Relaxed point defects in In2O3 (Ia-3)

Each is one defect in a periodic cell, named by the atoms that it adds and removes. Nearby atoms may have rearranged, and its site needn't be the most stable one. Unless it was free, the lattice is the bulk crystal's, which may come from another functional.

Ca in place of one In atom (CaIn31O48, charge -1), relaxed in r2SCAN:
80
Lattice="0 0 -10.1578 0 10.1578 0 10.1578 0 0" pbc="T T T"
In 7.614 7.275 -10.141
In 2.539 7.959 -10.149
O 3.641 1.336 -9.185
O 6.49 3.733 -9.195
O 1.425 6.395 -9.195
O 8.654 8.762 -9.103
O 9.1 1.503 -8.764
O 0.974 3.642 -8.823
O 6.042 6.484 -8.809
O 4.144 8.724 -8.821
O 6.394 0.965 -8.734
O 3.736 4.106 -8.738
O 8.817 6.011 -8.727
O 1.395 9.101 -8.657
In 5.071 2.53 -7.97
In 10.144 7.617 -7.963
In 7.959 0.011 -7.62
In 2.189 5.072 -7.63
In 7.27 5.063 -7.622
In 2.883 10.138 -7.617
In 10.137 2.543 -7.276
In 5.093 7.619 -7.275
O 1.336 0.975 -6.518
O 8.804 4.115 -6.487
O 3.739 6.04 -6.513
O 6.423 9.192 -6.493
O 4.105 1.421 -6.423
O 6.039 3.647 -6.42
O 0.964 6.491 -6.427
O 9.192 8.731 -6.398
O 1.42 3.737 -6.054
O 8.724 1.338 -6.015
O 6.509 6.416 -6.043
O 3.672 8.806 -6.045
In 5.078 0 -5.081
In 10.157 0 -5.081
In 2.529 2.19 -5.087
In 7.618 2.884 -5.066
In 5.077 5.078 -5.082
In 10.156 5.079 -5.082
In 2.537 7.272 -5.096
In 7.626 7.967 -5.075
O 6.484 1.351 -4.117
O 3.646 3.74 -4.12
O 8.735 6.42 -4.109
O 1.432 8.818 -4.149
O 0.964 1.426 -3.765
O 3.732 0.965 -3.669
O 9.191 3.667 -3.736
O 6.416 4.117 -3.65
O 1.35 6.043 -3.675
O 4.116 6.51 -3.743
O 6.051 8.736 -3.74
O 8.82 9.182 -3.645
In 5.062 2.538 -2.888
In 0.018 7.615 -2.886
In 7.273 0.019 -2.546
In 2.884 5.094 -2.542
In 7.966 5.085 -2.533
In 2.196 10.146 -2.543
In 0.011 2.54 -2.2
In 5.084 7.627 -2.193
O 8.761 1.057 -1.505
O 4.113 3.673 -1.354
O 1.338 4.145 -1.436
O 6.419 6.051 -1.423
O 1.056 8.655 -1.398
O 3.761 9.193 -1.429
O 6.01 1.433 -1.341
O 9.181 6.515 -1.339
O 1.502 1.396 -1.059
O 8.73 3.763 -0.968
O 3.666 6.424 -0.968
O 6.514 8.821 -0.978
Ca -0.001 0.001 -0.002
In 5.078 -0.001 -0.002
In 7.616 2.197 -0.014
In 2.542 2.884 -0.022
In -0.001 5.079 -0.002
In 5.077 5.078 -0.002

Ca in place of one In atom (CaIn31O48, charge +1), loosely relaxed in r2SCAN:
80
Lattice="0 0 -10.1578 0 10.1578 0 10.1578 0 0" pbc="T T T"
In 7.627 7.274 -10.153
O 3.735 1.403 -9.291
O 6.507 3.739 -9.186
O 8.771 8.808 -9.185
O 1.401 6.58 -9.141
O 9.108 1.465 -8.863
O 4.091 8.616 -8.919
O 0.977 3.704 -8.841
O 6.064 6.503 -8.814
O 6.398 0.957 -8.728
O 3.733 4.141 -8.746
O 8.818 6.027 -8.737
O 0.988 9.64 -8.188
In 5.068 2.555 -7.964
In 10.069 7.573 -7.874
Ca 3.101 0.001 -7.62
In 2.204 5.077 -7.62
In 7.268 5.077 -7.62
In 7.938 10.156 -7.62
In 10.069 2.583 -7.368
In 5.068 7.601 -7.276
O 0.982 0.508 -7.06
O 8.819 4.128 -6.504
O 3.733 6.014 -6.495
O 6.398 9.199 -6.511
O 6.064 3.652 -6.426
O 0.977 6.45 -6.401
O 9.107 8.689 -6.378
O 4.092 1.542 -6.32
O 8.775 1.348 -6.056
O 1.401 3.573 -6.1
O 6.507 6.416 -6.053
O 3.734 8.754 -5.95
In 5.084 0.01 -5.057
In 7.627 2.88 -5.088
In 0.013 5.048 -5.068
In 5.111 5.086 -5.081
In 2.571 7.261 -5.053
In 10.093 10.095 -5.065
In 2.629 2.271 -4.99
In 7.584 7.934 -5.047
O 6.527 1.342 -4.118
O 3.696 3.784 -4.084
O 8.752 6.406 -4.102
O 1.413 8.81 -4.078
O 0.996 1.402 -3.866
O 9.214 3.635 -3.751
O 6.454 4.113 -3.661
O 4.143 6.496 -3.73
O 6.067 8.742 -3.728
O 3.76 0.996 -3.604
O 1.357 6.036 -3.65
O 8.823 9.158 -3.61
In 5.131 2.558 -2.87
In 0.015 7.608 -2.859
In 7.279 -0.001 -2.542
In 2.912 5.077 -2.541
In 7.986 5.077 -2.541
In 2.213 10.157 -2.542
In 0.015 2.546 -2.225
In 5.131 7.598 -2.212
O 8.823 0.996 -1.473
O 3.76 9.159 -1.478
O 6.068 1.413 -1.355
O 4.143 3.66 -1.352
O 1.357 4.119 -1.433
O 6.454 6.042 -1.422
O 9.214 6.52 -1.332
O 0.995 8.752 -1.218
O 1.413 1.344 -1.004
O 8.753 3.747 -0.982
O 3.697 6.372 -0.998
O 6.527 8.814 -0.965
In 2.628 7.885 -0.091
In 10.092 0.058 -0.019
In 7.584 2.221 -0.035
In 2.571 2.895 -0.03
In 0.012 5.106 -0.015
In 5.112 5.069 -0.002
In 5.084 10.146 -0.025

Ca in place of one In atom (CaIn31O48, charge +3), loosely relaxed in r2SCAN:
80
Lattice="0 0 -10.1578 0 10.1578 0 10.1578 0 0" pbc="T T T"
In 7.586 7.285 -10.146
O 1.36 8.943 -10.083
In 2.927 7.622 -10.025
O 3.624 1.309 -9.228
O 6.487 3.732 -9.212
O 1.455 6.416 -9.121
O 8.621 8.756 -9.055
O 5.985 6.486 -8.854
O 6.37 0.963 -8.779
O 8.988 1.589 -8.761
O 0.976 3.631 -8.84
O 3.731 4.096 -8.786
O 8.8 6.008 -8.773
O 4.123 8.748 -8.76
O 1.182 9.29 -8.687
In 5.068 2.539 -7.989
In 10.057 7.551 -7.928
In 2.925 0.03 -7.609
In 7.923 0.046 -7.59
In 2.213 5.032 -7.601
In 7.253 5.064 -7.648
In 10.133 2.54 -7.285
In 5.097 7.597 -7.245
O 1.33 0.912 -6.533
O 6.044 3.648 -6.453
O 8.804 4.121 -6.529
O 3.728 6.048 -6.519
O 6.41 9.188 -6.518
O 4.109 1.436 -6.45
O 0.97 6.525 -6.409
O 9.214 8.752 -6.373
O 1.41 3.713 -6.08
O 6.515 6.414 -6.076
O 8.751 1.337 -6.011
O 3.615 8.823 -6.033
In 5.083 0.006 -5.121
In 2.548 2.197 -5.128
In 7.618 2.898 -5.105
In 5.088 5.069 -5.119
In 10.15 5.062 -5.128
In 2.539 7.286 -5.057
In 7.615 7.962 -5.106
In 0.008 0.01 -5.025
O 6.495 1.351 -4.171
O 3.662 3.728 -4.171
O 8.704 6.395 -4.157
O 1.019 1.441 -3.77
O 9.193 3.678 -3.777
O 4.115 6.485 -3.784
O 6.057 8.741 -3.784
O 1.435 8.8 -3.835
O 3.782 0.98 -3.704
O 6.422 4.123 -3.678
O 1.337 6.017 -3.697
O 8.827 9.167 -3.62
In 10.101 7.528 -2.996
In 5.099 2.553 -2.949
In 7.232 0.029 -2.603
In 2.882 5.014 -2.626
In 7.976 5.084 -2.574
In 2.329 0.108 -2.522
In 0.004 2.585 -2.263
In 5.135 7.58 -2.287
O 8.676 1.171 -1.621
O 5.969 1.416 -1.374
O 4.1 3.594 -1.392
O 1.349 4.127 -1.443
O 6.487 6.058 -1.444
O 3.695 9.052 -1.434
O 9.293 6.638 -1.322
O 1.425 1.344 -1.069
O 3.764 6.276 -1.094
O 8.749 3.82 -0.995
O 6.491 8.828 -1.006
In 7.553 2.265 -0.084
In 5.137 4.994 -0.073
Ca 9.853 0.157 -0.049
In 2.529 2.864 -0.036
In 0.026 5.092 -0.007
In 5.051 10.146 -0.043

Ca in place of one In atom (CaIn31O48, atomic moments summing to 0.9 μB), relaxed in r2SCAN:
80
Lattice="0 0 -10.1578 0 10.1578 0 10.1578 0 0" pbc="T T T"
In 7.61 7.274 -10.143
In 2.544 7.951 -10.148
O 3.64 1.333 -9.189
O 6.489 3.734 -9.193
O 1.422 6.394 -9.192
O 8.657 8.762 -9.099
O 9.095 1.5 -8.764
O 0.971 3.641 -8.827
O 6.041 6.488 -8.809
O 4.138 8.725 -8.82
O 6.393 0.968 -8.737
O 3.735 4.104 -8.741
O 8.815 6.018 -8.727
O 1.394 9.097 -8.66
In 5.067 2.533 -7.966
In 10.145 7.612 -7.955
In 7.95 0.011 -7.615
In 2.192 5.069 -7.627
In 7.268 5.066 -7.619
In 2.882 10.14 -7.614
In 10.139 2.547 -7.277
In 5.09 7.615 -7.272
O 1.332 0.972 -6.519
O 8.805 4.116 -6.49
O 3.739 6.041 -6.513
O 6.421 9.191 -6.494
O 4.103 1.418 -6.424
O 6.04 3.647 -6.42
O 0.965 6.491 -6.425
O 9.188 8.734 -6.397
O 1.417 3.736 -6.056
O 8.724 1.34 -6.022
O 6.509 6.417 -6.044
O 3.669 8.807 -6.044
In 5.078 -0.001 -5.081
In 10.157 -0.001 -5.081
In 2.532 2.194 -5.091
In 7.615 2.888 -5.069
In 5.077 5.078 -5.082
In 10.156 5.079 -5.082
In 2.54 7.269 -5.094
In 7.623 7.963 -5.071
O 6.487 1.351 -4.118
O 3.647 3.74 -4.119
O 8.737 6.421 -4.107
O 1.432 8.817 -4.142
O 0.967 1.423 -3.766
O 3.734 0.966 -3.669
O 9.19 3.666 -3.738
O 6.416 4.116 -3.65
O 1.35 6.042 -3.673
O 4.116 6.51 -3.743
O 6.052 8.738 -3.738
O 8.823 9.185 -3.644
In 5.066 2.542 -2.891
In 0.016 7.611 -2.886
In 7.274 0.017 -2.549
In 2.887 5.091 -2.545
In 7.963 5.089 -2.536
In 2.205 10.146 -2.548
In 0.011 2.545 -2.208
In 5.088 7.624 -2.197
O 8.761 1.061 -1.502
O 4.114 3.669 -1.354
O 1.34 4.139 -1.436
O 6.421 6.053 -1.422
O 1.061 8.657 -1.398
O 3.762 9.19 -1.426
O 6.018 1.433 -1.344
O 9.185 6.517 -1.336
O 1.499 1.395 -1.064
O 8.734 3.763 -0.97
O 3.666 6.422 -0.97
O 6.515 8.824 -0.974
Ca -0.001 0 -0.002
In 5.077 0 -0.003
In 7.611 2.206 -0.015
In 2.545 2.883 -0.02
In 5.078 5.078 -0.003
In 10.156 5.079 -0.002

Ca in place of one In atom (CaIn31O48, charge +2, atomic moments summing to 0.9 μB), loosely relaxed in r2SCAN:
80
Lattice="0 0 -10.1578 0 10.1578 0 10.1578 0 0" pbc="T T T"
In 7.584 7.286 -10.146
O 1.367 8.966 -10.077
In 2.941 7.623 -10.017
O 3.61 1.306 -9.223
O 6.492 3.733 -9.209
O 1.447 6.436 -9.134
O 8.63 8.756 -9.061
O 5.982 6.487 -8.852
O 6.363 0.962 -8.772
O 8.992 1.59 -8.765
O 0.976 3.64 -8.842
O 3.736 4.099 -8.781
O 8.796 6.002 -8.78
O 4.123 8.752 -8.752
O 1.182 9.308 -8.684
In 5.07 2.541 -7.992
In 10.038 7.54 -7.923
In 2.94 0.036 -7.595
In 7.926 0.049 -7.594
In 2.212 5.037 -7.607
In 7.255 5.06 -7.648
In 10.127 2.546 -7.289
In 5.104 7.595 -7.239
O 1.334 0.91 -6.535
O 6.041 3.648 -6.453
O 8.804 4.124 -6.53
O 3.731 6.052 -6.523
O 6.412 9.186 -6.516
O 4.118 1.44 -6.444
O 0.97 6.519 -6.415
O 9.219 8.751 -6.372
O 1.414 3.711 -6.081
O 6.523 6.412 -6.075
O 8.756 1.338 -6.015
O 3.617 8.823 -6.026
In 5.094 0.009 -5.119
In 2.55 2.197 -5.127
In 7.619 2.894 -5.108
In 5.089 5.07 -5.12
In 10.15 5.059 -5.132
In 2.542 7.275 -5.061
In 7.617 7.965 -5.106
In 10.156 0.013 -5.028
O 6.497 1.352 -4.168
O 3.664 3.726 -4.175
O 8.702 6.392 -4.157
O 1.017 1.439 -3.77
O 9.195 3.675 -3.781
O 4.116 6.483 -3.779
O 6.056 8.735 -3.784
O 1.437 8.798 -3.842
O 3.783 0.979 -3.706
O 6.424 4.123 -3.682
O 1.338 6.015 -3.695
O 8.83 9.166 -3.614
In 10.1 7.525 -3.005
In 5.101 2.553 -2.943
In 7.224 0.028 -2.599
In 2.886 5.009 -2.621
In 7.974 5.08 -2.576
In 2.332 0.106 -2.534
In 10.154 2.584 -2.263
In 5.135 7.578 -2.282
O 8.676 1.169 -1.628
O 5.967 1.411 -1.374
O 4.1 3.597 -1.392
O 1.344 4.117 -1.449
O 6.488 6.055 -1.444
O 3.684 9.055 -1.428
O 9.298 6.643 -1.323
O 1.429 1.327 -1.066
O 3.763 6.277 -1.086
O 8.737 3.821 -0.998
O 6.481 8.822 -1.005
Ca 9.831 0.168 -0.053
In 7.547 2.259 -0.083
In 5.14 4.986 -0.073
In 2.533 2.874 -0.035
In 0.018 5.082 -0.012
In 5.056 10.153 -0.04
